Relaxed point defects in BaNiGe (Pnma)

Each is one defect in a periodic cell, named by the atoms that it adds and removes. Nearby atoms may have rearranged, and its site needn't be the most stable one. Unless it was free, the lattice is the bulk crystal's, which may come from another functional.

One interstitial Be atom (Ba24BeGe24Ni24), relaxed in r2SCAN with the lattice free:
73
Lattice="12.1229 -0.0002 0.0258 0.0002 12.5138 0.0001 -6.0364 0 11.9856" pbc="T T T"
Ni 3.555 1.045 0.434
Ni 3.567 5.214 0.419
Ni 3.555 9.382 0.435
Ni 9.66 5.213 0.485
Ni 9.583 0.967 0.575
Ni 9.583 9.46 0.575
Ge 3.752 3.144 1.38
Ge 9.848 3.117 1.403
Ge 3.752 7.283 1.38
Ge 9.848 7.31 1.403
Ge 3.766 11.47 1.376
Ge 10.378 11.47 1.412
Ba 6.648 1.257 1.708
Ba 0.701 5.214 1.745
Ba 6.648 9.17 1.708
Ba 0.778 1.094 1.764
Ba 6.768 5.214 1.775
Ba 0.778 9.334 1.764
Ni 8.253 11.47 2.334
Ba 3.759 1.044 4.197
Ba 9.847 1.085 4.194
Ba 3.749 5.214 4.194
Ba 9.841 5.213 4.21
Ba 9.847 9.342 4.194
Ba 3.759 9.383 4.197
Ge 7.03 11.47 4.39
Ge 0.808 3.135 4.554
Ge 6.87 3.147 4.557
Ge 0.808 7.292 4.554
Ge 6.87 7.28 4.557
Ge 0.812 11.47 4.557
Ni 6.683 1.035 5.431
Ni 6.683 9.392 5.431
Ni 0.605 1.041 5.493
Ni 0.597 5.214 5.503
Ni 6.65 5.213 5.508
Ni 0.605 9.386 5.493
Ni 5.567 11.47 6.285
Ni -0.547 3.128 6.465
Ni 5.498 3.12 6.45
Ni -0.547 7.299 6.465
Ni 5.498 7.307 6.45
Ni -0.526 11.47 6.467
Ge 5.312 1.01 7.331
Ge 5.312 9.417 7.331
Ge -0.762 1.04 7.396
Ge -0.76 5.214 7.407
Ge 5.292 5.213 7.408
Ge -0.761 9.387 7.396
Ba -3.737 3.136 7.722
Ba -3.737 7.291 7.722
Ba -3.719 11.471 7.664
Ba 2.324 3.102 7.775
Ba 2.324 7.325 7.775
Ba 2.359 11.47 7.772
Ba 5.387 11.47 10.149
Ba -0.709 3.133 10.169
Ba 5.333 3.101 10.171
Ba -0.709 7.294 10.169
Ba 5.334 7.326 10.172
Ba -0.682 11.47 10.185
Ge -3.793 1.042 10.484
Ge -3.832 5.214 10.503
Ge -3.793 9.385 10.484
Ge 2.291 0.971 10.596
Ge 2.293 5.214 10.551
Ge 2.291 9.456 10.596
Ni -3.609 3.125 11.434
Ni -3.609 7.302 11.434
Ni -3.56 11.471 11.412
Ni 2.461 3.103 11.5
Ni 2.461 7.324 11.5
Be 2.522 11.47 11.89
